Relaxed point defects in Cu2SiSe3 (Cmc21)

Each is one defect in a periodic cell, named by the atoms that it adds and removes. Nearby atoms may have rearranged, and its site needn't be the most stable one. Unless it was free, the lattice is the bulk crystal's, which may come from another functional.

One interstitial H atom (Cu24HSe36Si12, charge +1), loosely relaxed in r2SCAN+rVV10:
73
Lattice="-11.4971 0 0 -5.7486 10.026 0 0 0 -12.7485" pbc="T T T"
Cu -1.904 2.229 -12.654
Cu -3.863 5.575 -12.647
Cu -7.52 5.656 -12.644
Cu -13.371 8.848 -12.629
Cu -9.665 8.937 -12.641
H -9.741 2.191 -11.638
Se -5.693 2.295 -10.453
Se -11.475 5.626 -10.44
Se -5.71 8.948 -10.449
Se -1.859 2.212 -10.292
Se -3.811 5.545 -10.282
Se -7.569 5.557 -10.289
Se -13.348 8.874 -10.271
Se -9.571 8.881 -10.28
Se -9.546 2.213 -10.085
Si -11.544 1.088 -9.618
Si -5.688 4.494 -9.64
Si -11.45 7.832 -9.635
Cu -3.833 1.108 -9.466
Cu -13.323 4.456 -9.454
Cu -9.555 4.545 -9.466
Cu -15.329 7.795 -9.457
Cu -7.575 7.794 -9.458
Cu -7.479 1.083 -9.449
Se -11.489 1.082 -7.251
Se -5.757 4.423 -7.25
Se -11.504 7.766 -7.244
Se -3.866 1.15 -7.101
Se -7.631 1.153 -7.087
Se -13.399 4.502 -7.089
Se -9.609 4.528 -7.1
Se -15.362 7.832 -7.095
Se -7.652 7.846 -7.091
Si -5.746 2.216 -6.466
Si -11.518 5.556 -6.464
Si -5.759 8.875 -6.473
Cu -1.907 2.237 -6.289
Cu -9.627 2.277 -6.326
Cu -7.646 5.589 -6.26
Cu -3.919 5.581 -6.273
Cu -13.407 8.918 -6.273
Cu -9.664 8.928 -6.268
Se -5.722 2.276 -4.074
Se -11.468 5.61 -4.072
Se -5.73 8.945 -4.081
Se -9.585 2.175 -3.94
Se -1.876 2.204 -3.924
Se -7.612 5.532 -3.895
Se -3.821 5.541 -3.909
Se -13.356 8.875 -3.908
Se -9.575 8.877 -3.904
Si -11.49 1.132 -3.336
Si -5.706 4.488 -3.299
Si -11.461 7.821 -3.293
Cu -7.571 1.103 -3.095
Cu -3.835 1.107 -3.097
Cu -9.575 4.41 -3.08
Cu -13.323 4.451 -3.095
Cu -15.331 7.795 -3.098
Cu -7.577 7.787 -3.092
Se -11.526 1.078 -0.931
Se -5.714 4.425 -0.898
Se -11.482 7.755 -0.89
Se -7.565 1.081 -0.718
Se -3.858 1.153 -0.729
Cu -9.535 2.328 -0.665
Se -13.366 4.482 -0.727
Se -9.539 4.639 -0.712
Se -15.345 7.83 -0.73
Se -7.634 7.891 -0.725
Si -5.726 2.235 -0.098
Si -11.511 5.566 -0.087
Si -5.729 8.896 -0.111

One interstitial H atom (Cu24HSe36Si12, charge -1), loosely relaxed in r2SCAN+rVV10:
73
Lattice="-11.4971 0 0 -5.7486 10.026 0 0 0 -12.7485" pbc="T T T"
Cu -9.671 2.235 -12.744
Cu -7.66 5.576 -12.671
Cu -3.922 5.582 -12.673
Cu -13.409 8.917 -12.655
Cu -9.669 8.921 -12.655
Si -5.767 8.87 -12.733
Se -5.75 2.276 -10.495
Se -11.486 5.583 -10.465
Se -5.73 9.193 -10.461
Se -9.502 2.207 -10.399
Se -1.995 2.219 -10.42
Se -7.58 5.607 -10.309
Se -3.875 5.6 -10.308
Se -13.383 8.847 -10.288
Se -9.576 8.842 -10.291
Si -5.726 4.492 -9.71
Si -11.474 7.801 -9.698
Cu -13.428 4.446 -9.551
Cu -9.49 4.445 -9.553
Cu -7.575 1.08 -9.501
Cu -3.871 1.083 -9.51
Cu -15.474 7.874 -9.525
Cu -7.442 7.864 -9.514
Si -11.499 1.803 -9.402
H -11.509 3.053 -8.574
Se -5.74 4.367 -7.302
Se -11.496 7.71 -7.296
Se -11.492 0.964 -7.154
Se -7.668 1.125 -7.126
Se -3.856 1.119 -7.133
Se -13.401 4.443 -7.144
Se -9.597 4.468 -7.149
Se -15.362 7.777 -7.141
Se -7.636 7.786 -7.14
Si -5.766 2.156 -6.522
Si -11.51 5.495 -6.524
Si -5.754 8.803 -6.451
Cu -9.667 2.242 -6.269
Cu -1.875 2.189 -6.271
Cu -7.63 5.533 -6.332
Cu -3.888 5.533 -6.318
Cu -13.397 8.876 -6.339
Cu -9.635 8.881 -6.332
Se -5.744 2.235 -4.117
Se -11.482 5.576 -4.115
Se -7.609 5.498 -3.955
Se -13.367 8.823 -3.958
Se -9.584 8.814 -3.954
Se -5.748 8.901 -4.05
Se -9.592 2.16 -3.903
Se -1.872 2.163 -3.903
Se -3.845 5.508 -3.942
Si -11.477 1.094 -3.276
Si -5.722 4.443 -3.314
Si -11.474 7.781 -3.311
Cu -3.859 1.048 -3.162
Cu -7.582 1.041 -3.141
Cu -13.332 4.432 -3.125
Cu -9.587 4.436 -3.129
Cu -7.595 7.727 -3.077
Cu -15.34 7.768 -3.089
Se -11.513 1.032 -0.903
Se -5.764 4.402 -0.912
Se -11.513 7.749 -0.905
Se -7.655 1.133 -0.772
Se -3.895 1.128 -0.786
Se -13.41 4.509 -0.762
Se -9.626 4.502 -0.762
Se -15.381 7.836 -0.727
Se -7.649 7.842 -0.717
Si -5.777 2.186 -0.141
Si -11.521 5.54 -0.113
Cu -1.911 2.225 -0.021

One interstitial H atom (Cu24HSe36Si12, atomic moments summing to 0.6 μB), loosely relaxed in r2SCAN+rVV10:
73
Lattice="-11.4971 0 0 -5.7486 10.026 0 0 0 -12.7485" pbc="T T T"
Cu -3.868 5.564 -12.679
Cu -1.862 2.177 -12.622
Cu -7.566 5.605 -12.638
Cu -13.374 8.824 -12.64
Cu -9.624 8.909 -12.646
H -9.877 2.097 -11.543
Se -5.686 8.92 -10.634
Se -5.738 2.285 -10.441
Se -11.486 5.637 -10.433
Se -1.828 2.208 -10.261
Se -7.602 5.549 -10.278
Se -3.821 5.525 -10.31
Se -13.355 8.878 -10.28
Se -9.554 8.898 -10.285
Se -9.641 2.194 -10.01
Si -5.709 4.498 -9.657
Si -11.441 7.854 -9.659
Cu -7.568 1.098 -9.459
Cu -3.814 1.147 -9.5
Cu -13.325 4.445 -9.459
Cu -15.358 7.787 -9.529
Cu -7.506 7.828 -9.526
Si -11.607 0.959 -9.425
Cu -9.588 4.523 -9.44
Se -5.737 4.455 -7.262
Se -11.465 7.793 -7.261
Se -15.388 7.922 -7.159
Se -7.626 1.186 -7.085
Se -3.849 1.216 -7.12
Se -9.582 4.55 -7.067
Se -13.39 4.556 -7.095
Se -7.612 7.936 -7.145
Se -11.475 1.245 -6.986
Si -5.74 2.243 -6.467
Si -11.499 5.585 -6.464
Si -5.753 9.007 -6.451
Cu -7.608 5.678 -6.312
Cu -3.896 5.677 -6.331
Cu -13.392 8.926 -6.345
Cu -9.623 8.996 -6.311
Cu -9.529 2.329 -6.174
Cu -1.959 2.331 -6.204
Se -5.736 2.27 -4.068
Se -11.472 5.617 -4.064
Se -5.707 8.946 -4.075
Se -3.819 5.509 -3.96
Se -13.319 8.885 -3.974
Se -7.605 5.52 -3.941
Se -9.573 8.897 -3.941
Se -9.571 2.19 -3.815
Se -1.88 2.21 -3.849
Si -11.489 1.122 -3.283
Si -5.707 4.483 -3.304
Si -11.445 7.829 -3.303
Cu -15.265 7.778 -3.209
Cu -7.581 7.778 -3.182
Cu -7.562 1.063 -3.069
Cu -3.845 1.106 -3.079
Cu -13.316 4.465 -3.072
Cu -9.572 4.467 -3.069
Se -11.546 0.944 -0.919
Se -5.731 4.403 -0.9
Se -11.464 7.739 -0.897
Se -15.28 7.765 -0.855
Se -7.673 7.795 -0.825
Se -7.581 1.068 -0.693
Se -3.854 1.142 -0.708
Se -13.361 4.438 -0.706
Se -9.572 4.561 -0.694
Cu -9.608 2.241 -0.566
Si -5.723 8.702 -0.182
Si -5.734 2.211 -0.081
Si -11.517 5.546 -0.082
